Relaxed structures: Ia-3 Y2O3(110) on P42/nmc HfO2(100)

1 cell of Y2O3(110) on 4 of HfO2(100), with [1-1-1] along [021]; the film is strained by −2.6% and −4.8% in the plane and +3.4% along its normal. The learned potential PET-MAD placed the film on the substrate, for up to three pairs of terminations. DFT then relaxed up to 6 Å on each side of the interface, with the rest of the substrate held and the rest of the film rigid, and the same atoms of each slab alone.

The interface (44 Hf, 148 O and 40 Y atoms), relaxed in r2SCAN+rVV10:
232
Lattice="7.1284 5.1523 0 -7.1284 5.1523 0 0 0 51.2" pbc="T T F"
O -1.783 3.343 6.918
O 1.781 3.343 6.918
O -5.346 6.063 6.853
O -1.782 6.063 6.853
O 1.782 6.063 6.853
O 5.346 6.063 6.853
O -1.783 8.495 6.918
O 1.781 8.495 6.918
Hf -0.001 2.046 7.193
Hf -3.565 7.199 7.193
Hf -0.001 7.199 7.193
Hf 3.564 7.199 7.193
Hf -5.346 4.676 8.457
Hf -1.782 4.676 8.457
Hf 1.782 4.676 8.457
Hf 5.347 4.676 8.457
O 0.001 0.693 8.705
O -3.563 5.846 8.705
O 0.001 5.846 8.705
O 3.565 5.846 8.705
O -3.565 3.313 8.752
O -0.001 3.313 8.752
O 3.563 3.313 8.752
O -0.001 8.465 8.752
O -5.348 4.135 10.518
O -1.784 4.135 10.518
O 1.78 4.135 10.518
O 5.345 4.135 10.518
O -1.782 1.568 10.674
O 1.783 1.568 10.674
Hf 0.002 2.522 10.684
O -1.782 6.72 10.674
O 1.783 6.72 10.674
Hf -3.562 7.675 10.684
Hf 0.002 7.675 10.684
Hf 3.566 7.675 10.684
O 0 1.038 12.357
O -3.564 3.615 12.357
O 0 3.615 12.357
O 3.564 3.615 12.357
Hf -5.346 5.152 12.357
Hf -1.782 5.152 12.357
Hf 1.782 5.152 12.357
Hf 5.346 5.152 12.357
O -3.564 6.191 12.357
O 0 6.191 12.357
O 3.564 6.191 12.357
O 0 8.767 12.357
O -1.782 1.538 14.139
O 1.782 1.538 14.139
Hf -3.564 2.576 14.139
Hf 0 2.576 14.139
Hf 3.564 2.576 14.139
O -5.346 4.114 14.139
O -1.782 4.114 14.139
O 1.782 4.114 14.139
O 5.346 4.114 14.139
O -1.782 6.69 14.139
O 1.782 6.69 14.139
Hf 0 7.729 14.139
O 0 1.038 15.922
O -3.564 3.615 15.922
O 0 3.615 15.922
O 3.564 3.615 15.922
Hf -5.346 5.152 15.922
Hf -1.782 5.152 15.922
Hf 1.782 5.152 15.922
Hf 5.346 5.152 15.922
O -3.564 6.191 15.922
O 0 6.191 15.922
O 3.564 6.191 15.922
O 0 8.767 15.922
O -1.782 1.538 17.704
O 1.782 1.538 17.704
Hf -3.564 2.576 17.704
Hf 0 2.576 17.704
Hf 3.564 2.576 17.704
O -5.346 4.114 17.704
O -1.782 4.114 17.704
O 1.782 4.114 17.704
O 5.346 4.114 17.704
O -1.782 6.69 17.704
O 1.782 6.69 17.704
Hf 0 7.729 17.704
O 0 1.038 19.486
O -3.564 3.615 19.486
O 0 3.615 19.486
O 3.564 3.615 19.486
Hf -5.346 5.152 19.486
Hf -1.782 5.152 19.486
Hf 1.782 5.152 19.486
Hf 5.346 5.152 19.486
O -3.564 6.191 19.486
O 0 6.191 19.486
O 3.564 6.191 19.486
O 0 8.767 19.486
Hf -0.044 2.593 21.217
O -1.73 4.127 21.248
O -1.776 1.53 21.277
O 1.704 1.553 21.275
O -5.336 4.096 21.273
O 1.866 4.145 21.289
O 5.215 4.132 21.301
O -1.705 6.708 21.293
O 1.768 6.684 21.282
Hf -3.571 7.719 21.325
Hf 0.035 7.736 21.255
Hf 3.562 7.697 21.253
O -3.549 6.069 22.728
O -3.409 3.614 23.029
O 0.091 3.581 22.986
Hf -5.331 5.193 23.023
O -0.117 8.741 23.02
Hf 5.282 5.043 23.14
Hf -1.755 5.168 23.057
O 3.53 6.172 23.068
O -0.081 1.004 23.228
O 3.466 3.566 23.214
Hf 1.765 5.033 23.16
O 0.069 6.18 23.264
O -5.363 3.966 24.649
O 1.942 1.456 24.718
Hf -3.574 2.624 24.742
O -1.984 6.639 24.745
Hf -0.003 2.442 24.75
O -1.53 3.974 24.849
O 5.374 3.973 24.886
Hf -0.038 7.757 24.869
O -1.921 1.433 25.044
O 1.526 3.943 25.034
O 1.928 6.617 25.072
Hf 3.551 2.786 25.153
O -3.607 3.602 26.581
Y -5.32 5.197 26.551
Y -1.95 5.225 26.568
O 0.088 9 26.579
O 3.61 4.154 26.729
O 0.143 1.683 26.793
Y 1.706 5.249 26.828
O -0.167 6.423 26.774
Y 5.533 5.23 26.87
O -3.599 6.635 26.959
Y 0.22 7.861 28.475
O 1.539 3.819 28.553
O -1.633 4.29 28.577
O 2.075 6.568 28.624
Y 3.537 2.924 28.702
Y -3.547 3.004 28.718
O 5.053 6.529 28.741
O -5.4 4.34 28.793
O -1.611 8.972 28.83
Y -0.199 2.591 28.917
O -3.533 6.53 30.288
Y 1.566 5.258 30.37
O -0.17 6.76 30.413
O 0.144 1.108 30.541
Y -1.78 5.202 30.648
Y 5.328 5.216 30.599
O 3.395 4.146 30.689
O -3.408 3.662 30.874
O -0.041 3.863 30.947
Y -5.157 5.154 30.895
Y -3.379 7.786 32.279
O -2 1.453 32.396
O 1.889 6.151 32.413
O -1.482 9.021 32.437
Y -0.006 2.348 32.558
Y -0.008 7.405 32.561
O 1.984 1.45 32.723
O -1.905 6.146 32.706
O 1.468 9.022 32.685
Y 3.362 7.791 32.841
O 0.018 3.883 34.168
Y 5.146 5.151 34.214
O 3.398 3.666 34.253
O -3.422 4.15 34.434
Y -5.356 5.211 34.495
Y 1.772 5.209 34.495
O -0.163 1.116 34.558
O 0.147 6.753 34.735
Y -1.601 5.266 34.776
O 3.524 6.535 34.821
Y 0.181 2.629 36.149
O 5.45 4.271 36.284
O -5.051 6.551 36.305
O 1.562 8.969 36.268
Y -3.578 2.916 36.431
Y 3.553 3.013 36.428
O -1.586 3.81 36.593
O 1.656 4.269 36.576
O -2.101 6.549 36.554
Y -0.204 7.782 36.711
O 3.581 6.533 38.039
O -0.165 1.601 38.126
Y -5.544 5.272 38.084
O 0.143 6.266 38.3
O -3.729 4.15 38.432
Y -1.792 5.205 38.365
Y 5.338 5.21 38.365
O 3.711 3.666 38.604
Y 1.964 5.147 38.645
O -0.035 9.038 38.69
Y -3.375 2.611 40.021
O -5.227 6.17 40.132
O -1.994 6.622 40.114
O -1.475 3.863 40.152
Y -0.009 2.251 40.285
Y 0.009 7.506 40.302
O 1.468 3.87 40.435
O 5.23 6.12 40.479
O 1.987 6.586 40.477
Y 3.361 2.656 40.551
Y -1.95 5.159 41.916
O 0.028 9.063 41.931
O -3.712 3.684 41.958
O 3.707 4.135 42.213
Y -5.345 5.228 42.228
Y 1.752 5.224 42.345
O -0.165 6.311 42.287
O 0.154 1.657 42.466
O -3.577 6.533 42.536
Y 5.516 5.286 42.642
Y 0.27 7.888 43.824
O -1.635 4.273 43.929
O 2.1 6.678 43.881
Y 3.592 2.9 44.016
Y -3.568 3.055 44.069
O 1.649 3.728 44.137
O -5.378 4.348 44.246
O -2.007 1.498 44.29
Y -0.258 2.745 44.297
O -1.609 8.778 44.348

The strained slab of Ia-3 Y2O3(110) alone (60 O and 40 Y atoms), relaxed in r2SCAN+rVV10:
100
Lattice="7.1284 5.1523 0 -7.1284 5.1523 0 0 0 32" pbc="T T F"
O -3.674 3.683 7.147
O 0.059 9.101 7.074
O 3.703 4.388 7.235
Y -2.043 5.115 7.228
O -0.138 6.101 7.25
Y -5.371 5.199 7.437
Y 1.78 5.154 7.492
O 0.187 1.59 7.655
Y 5.597 5.251 7.667
O -3.525 6.475 7.729
Y 0.153 7.749 8.81
O 1.569 3.821 9.123
O 2.046 6.528 9.106
Y 3.58 2.926 9.2
O -1.677 4.274 9.16
Y -3.581 2.986 9.261
O -5.475 4.24 9.413
O 5.03 6.546 9.441
O -1.563 8.97 9.395
Y -0.202 2.6 9.559
O -3.545 6.548 10.859
O -0.167 6.768 10.939
Y 1.577 5.283 10.95
O 0.154 1.11 11.152
Y -1.79 5.225 11.218
Y 5.349 5.191 11.211
O 3.406 4.153 11.254
O -3.414 3.664 11.441
O -0.025 3.899 11.543
Y -5.155 5.144 11.477
Y -3.377 7.787 12.855
O -1.998 1.455 12.973
O 1.891 6.153 12.99
O -1.481 9.022 13.014
Y -0.005 2.35 13.134
Y -0.006 7.407 13.138
O 1.986 1.452 13.299
O -1.903 6.147 13.283
O 1.47 9.024 13.261
Y 3.364 7.793 13.417
O 0.02 3.885 14.744
O 3.4 3.668 14.83
Y 5.148 5.153 14.79
O -3.42 4.151 15.01
O -0.161 1.118 15.135
Y -5.354 5.212 15.072
Y 1.774 5.21 15.071
O 0.149 6.755 15.312
Y -1.599 5.268 15.352
O 3.526 6.537 15.397
Y 0.183 2.631 16.725
O 1.564 8.971 16.844
O 5.452 4.273 16.861
O -5.049 6.553 16.882
Y -3.576 2.918 17.007
Y 3.555 3.015 17.005
O -2.1 6.551 17.131
O -1.584 3.812 17.17
O 1.658 4.271 17.153
Y -0.202 7.784 17.288
O 3.583 6.535 18.615
O -0.163 1.603 18.703
Y -5.542 5.274 18.66
Y -1.79 5.207 18.942
Y 5.34 5.212 18.941
O 0.145 6.268 18.877
O -3.727 4.152 19.009
O 3.713 3.668 19.18
Y 1.965 5.149 19.222
O -0.033 9.039 19.267
Y -3.373 2.613 20.597
O -1.473 3.865 20.728
O -5.225 6.172 20.709
O -1.992 6.623 20.691
Y -0.007 2.252 20.861
Y 0.011 7.508 20.879
O 1.469 3.872 21.011
Y 3.363 2.658 21.128
O 5.232 6.122 21.055
O 1.989 6.588 21.053
O -3.71 3.686 22.534
Y -1.948 5.161 22.493
O 0.029 9.065 22.507
O 3.709 4.137 22.789
Y -5.343 5.23 22.805
Y 1.754 5.226 22.921
O -0.164 6.312 22.863
O 0.156 1.659 23.043
O -3.575 6.535 23.112
Y 5.518 5.288 23.219
Y 0.272 7.89 24.4
O -1.633 4.275 24.506
O 2.101 6.68 24.458
Y 3.594 2.901 24.592
Y -3.566 3.057 24.645
O 1.65 3.729 24.714
O -5.376 4.35 24.823
O -2.005 1.5 24.867
Y -0.256 2.747 24.873
O -1.607 8.78 24.925

The interface (44 Hf, 148 O and 40 Y atoms), relaxed in r2SCAN+rVV10:
232
Lattice="7.1284 5.1523 0 -7.1284 5.1523 0 0 0 51.2" pbc="T T F"
O -5.346 6.063 6.824
O -1.782 6.063 6.824
O 1.782 6.063 6.824
O 5.346 6.063 6.824
O -1.783 3.343 6.889
O 1.781 3.343 6.889
O -1.783 8.495 6.889
O 1.781 8.495 6.889
Hf -0.001 2.046 7.164
Hf -3.565 7.199 7.164
Hf -0.001 7.199 7.164
Hf 3.564 7.199 7.164
Hf -5.346 4.676 8.428
Hf -1.782 4.676 8.428
Hf 1.782 4.676 8.428
Hf 5.347 4.676 8.428
O 0.001 0.693 8.676
O -3.565 3.313 8.722
O -0.001 3.313 8.722
O 3.563 3.313 8.722
O -3.563 5.846 8.676
O 0.001 5.846 8.676
O 3.565 5.846 8.676
O -0.001 8.465 8.722
O -5.348 4.135 10.489
O -1.784 4.135 10.489
O 1.78 4.135 10.489
O 5.345 4.135 10.489
O -1.782 1.568 10.645
O 1.783 1.568 10.645
O -1.782 6.72 10.645
O 1.783 6.72 10.645
Hf 0.002 2.522 10.655
Hf -3.562 7.675 10.655
Hf 0.002 7.675 10.655
Hf 3.566 7.675 10.655
O 0 1.038 12.328
O -3.564 3.615 12.328
O 0 3.615 12.328
O 3.564 3.615 12.328
Hf -5.346 5.152 12.328
Hf -1.782 5.152 12.328
Hf 1.782 5.152 12.328
Hf 5.346 5.152 12.328
O -3.564 6.191 12.328
O 0 6.191 12.328
O 3.564 6.191 12.328
O 0 8.767 12.328
O -1.782 1.538 14.11
O 1.782 1.538 14.11
Hf -3.564 2.576 14.11
Hf 0 2.576 14.11
Hf 3.564 2.576 14.11
O -5.346 4.114 14.11
O -1.782 4.114 14.11
O 1.782 4.114 14.11
O 5.346 4.114 14.11
O -1.782 6.69 14.11
O 1.782 6.69 14.11
Hf 0 7.729 14.11
O 0 1.038 15.892
O -3.564 3.615 15.892
O 0 3.615 15.892
O 3.564 3.615 15.892
Hf -5.346 5.152 15.892
Hf -1.782 5.152 15.892
Hf 1.782 5.152 15.892
Hf 5.346 5.152 15.892
O -3.564 6.191 15.892
O 0 6.191 15.892
O 3.564 6.191 15.892
O 0 8.767 15.892
O -1.782 1.538 17.674
O 1.782 1.538 17.674
Hf -3.564 2.576 17.674
Hf 0 2.576 17.674
Hf 3.564 2.576 17.674
O -5.346 4.114 17.674
O -1.782 4.114 17.674
O 1.782 4.114 17.674
O 5.346 4.114 17.674
O -1.782 6.69 17.674
O 1.782 6.69 17.674
Hf 0 7.729 17.674
O 0 1.038 19.457
O -3.564 3.615 19.457
O 0 3.615 19.457
O 3.564 3.615 19.457
Hf -5.346 5.152 19.457
Hf -1.782 5.152 19.457
Hf 1.782 5.152 19.457
Hf 5.346 5.152 19.457
O -3.564 6.191 19.457
O 0 6.191 19.457
O 3.564 6.191 19.457
O 0 8.767 19.457
O 1.76 1.592 21.153
O -5.39 4.135 21.241
O -1.8 4.106 21.23
O 5.376 4.138 21.231
O -1.758 6.692 21.214
O 1.774 6.695 21.249
Hf -0.011 7.747 21.199
Hf 3.57 7.706 21.183
O -1.774 1.525 21.313
Hf 0 2.573 21.257
O 1.812 4.112 21.293
Hf -3.551 7.705 21.284
O -3.618 6.084 22.805
O -3.644 3.569 22.956
Hf -1.871 5.107 23.046
Hf 1.718 5.144 23.038
O -0.047 6.196 23.042
O -0.015 8.79 23.01
O 0.098 1.042 23.076
O 3.837 3.524 23.13
O -0.109 3.631 23.092
Hf -5.327 5.069 23.103
Hf 5.409 5.097 23.096
O 3.558 6.11 23.053
Hf 3.604 7.585 24.631
O -1.738 1.467 24.675
O 1.865 4.016 24.71
O -1.856 6.625 24.665
O 1.743 6.605 24.705
Hf -0.055 7.65 24.684
O 1.932 1.526 24.818
Hf 0.12 2.533 24.847
O -2.123 4.019 24.888
O -5.38 3.982 24.969
Hf 3.607 2.769 25.053
O -1.561 9.148 25.07
Y -1.633 5.288 26.545
O -0.042 1.25 26.607
O 0.134 3.882 26.575
Y 1.774 5.452 26.59
O 3.6 6.914 26.633
Y -5.284 5.402 26.72
O -0.05 6.879 26.73
O 3.395 3.961 26.784
Y 5.219 5.303 26.842
O -3.405 6.51 26.827
Y -0.174 2.678 28.409
O -5.284 3.921 28.35
O -1.978 4.182 28.462
O -1.575 8.869 28.526
O 1.672 1.582 28.744
Y 3.597 2.679 28.651
Y 3.553 7.716 28.71
O 1.908 6.142 28.834
O -1.781 1.294 28.939
Y 0.208 7.71 28.888
Y -5.12 5.207 30.303
O 3.393 4.044 30.424
O -3.22 6.457 30.45
O 0.13 3.567 30.454
Y -1.768 4.83 30.604
Y 5.395 4.915 30.559
O -0.284 6.444 30.692
O 0.244 9.159 30.728
O -3.664 3.56 30.756
Y 1.602 5.202 30.86
O -1.723 1.297 32.189
Y 3.405 2.565 32.236
O -5.472 6.232 32.275
Y 0.031 2.623 32.516
O 1.965 6.716 32.455
Y 0.032 7.777 32.517
O -1.904 8.835 32.58
Y -3.342 2.68 32.797
O 1.783 3.949 32.842
O -1.594 4.167 32.757
Y 5.569 5.196 34.17
O -0.18 6.383 34.289
O -3.42 6.838 34.306
O 0.337 9.118 34.327
Y 1.81 5.482 34.452
Y -5.316 5.58 34.45
O -0.085 1.683 34.598
O -3.843 3.963 34.576
O 3.802 6.377 34.615
Y -1.945 5.196 34.733
O 1.84 3.947 36.06
O 5.222 4.167 36.148
Y -0.157 7.839 36.106
O -1.598 3.68 36.322
Y -3.533 2.619 36.387
Y 3.597 2.624 36.386
O 1.659 6.716 36.454
O -5.158 6.232 36.626
Y 0.222 2.561 36.667
O -1.776 6.452 36.712
Y 2.009 5.2 38.041
O -3.741 4.019 38.158
O 3.905 6.435 38.2
O 0.148 8.717 38.176
Y 5.379 4.819 38.323
Y -1.747 4.915 38.32
O -0.273 1.284 38.447
O 3.483 3.56 38.468
O 0.243 4.017 38.485
Y -5.507 5.205 38.603
O -1.733 6.464 39.91
O 1.658 6.228 40.014
Y 3.401 7.708 39.983
O 1.967 1.565 40.202
Y 0.035 7.788 40.241
Y 0.026 2.604 40.25
O -1.907 3.675 40.304
O 5.538 4.182 40.52
Y -3.333 7.845 40.508
O -5.339 3.962 40.598
Y -1.559 5.159 41.904
O 0.344 3.958 42.018
O 3.717 6.809 42.049
O -0.189 1.229 42.062
Y 1.825 5.55 42.201
Y -5.336 5.485 42.268
O -3.327 6.381 42.335
O -0.088 6.84 42.301
O 3.324 3.939 42.351
Y 5.222 5.159 42.646
O -5.349 3.894 43.749
Y -0.218 2.663 43.799
O -1.935 4.151 43.806
Y -3.509 2.607 44.028
Y -3.531 7.716 43.968
O 1.676 1.791 44.225
Y 0.291 7.683 44.239
O -1.619 8.675 44.215
O 1.91 6.239 44.316
O -1.805 1.357 44.377

The strained slab of Ia-3 Y2O3(110) alone (60 O and 40 Y atoms), relaxed in r2SCAN+rVV10:
100
Lattice="7.1284 5.1523 0 -7.1284 5.1523 0 0 0 32" pbc="T T F"
O -0.162 1.039 7.081
O 0.251 4.065 7.144
Y -1.508 5.301 7.138
O 3.617 6.913 7.18
O -3.409 6.282 7.289
Y -5.358 5.472 7.41
Y 1.806 5.625 7.363
O 3.263 4.095 7.55
O -0.133 6.827 7.499
Y 5.092 5.299 7.613
Y -0.153 2.697 8.789
O -5.309 3.952 8.884
O -1.912 4.219 8.964
Y 3.621 2.631 9.081
O -1.596 8.877 9.143
O 1.66 1.548 9.207
Y -3.545 2.647 9.202
O -1.795 1.325 9.498
O 1.954 6.261 9.471
Y 0.191 7.732 9.513
O 0.14 3.536 10.946
O 3.376 4.001 10.945
Y -5.118 5.224 10.873
O -3.227 6.436 10.99
Y -1.75 4.82 11.142
Y 5.357 4.917 11.126
O -3.664 3.585 11.29
O -0.285 6.431 11.271
O 0.235 9.191 11.306
Y 1.612 5.179 11.405
O -1.724 1.298 12.732
Y 3.404 2.567 12.778
O -5.473 6.234 12.818
O 1.965 6.717 12.998
Y 0.031 2.624 13.059
Y 0.031 7.778 13.06
O -1.905 8.836 13.123
Y -3.343 2.682 13.34
O -1.595 4.168 13.3
O 1.782 3.951 13.385
Y 5.568 5.197 14.713
O -0.18 6.384 14.832
O -3.42 6.839 14.849
O 0.336 9.119 14.87
Y 1.809 5.484 14.995
Y -5.317 5.581 14.993
O -0.086 1.684 15.141
O -3.843 3.964 15.119
O 3.801 6.378 15.158
Y -1.945 5.197 15.276
O 1.839 3.948 16.603
Y -0.158 7.84 16.648
O 5.222 4.168 16.691
Y -3.534 2.621 16.93
Y 3.597 2.625 16.929
O -1.599 3.681 16.865
O 1.658 6.717 16.997
Y 0.222 2.562 17.21
O -5.159 6.234 17.168
O -1.776 6.453 17.255
Y 2.008 5.201 18.584
O -3.741 4.02 18.701
O 3.904 6.436 18.742
O 0.147 8.719 18.718
Y 5.379 4.821 18.866
Y -1.748 4.916 18.863
O -0.274 1.285 18.99
O 3.482 3.561 19.011
O 0.243 4.018 19.027
Y -5.508 5.206 19.146
O -1.734 6.465 20.452
Y 3.4 7.71 20.526
O 1.657 6.229 20.557
O 1.966 1.566 20.745
Y 0.026 2.606 20.793
O -1.908 3.676 20.847
Y 0.034 7.789 20.784
O -5.339 3.963 21.141
O 5.538 4.184 21.063
Y -3.334 7.846 21.051
Y -1.559 5.16 22.447
O -0.19 1.23 22.605
O 0.344 3.959 22.561
O 3.716 6.811 22.591
Y 1.824 5.551 22.744
Y -5.337 5.486 22.811
O -0.088 6.841 22.843
O 3.324 3.941 22.894
O -3.327 6.382 22.878
Y 5.222 5.16 23.189
Y -0.218 2.664 24.342
O -5.35 3.895 24.292
O -1.936 4.152 24.348
Y -3.531 7.717 24.511
Y -3.51 2.608 24.57
O 1.676 1.792 24.768
Y 0.29 7.684 24.781
O -1.619 8.677 24.757
O -1.806 1.358 24.92
O 1.909 6.24 24.859
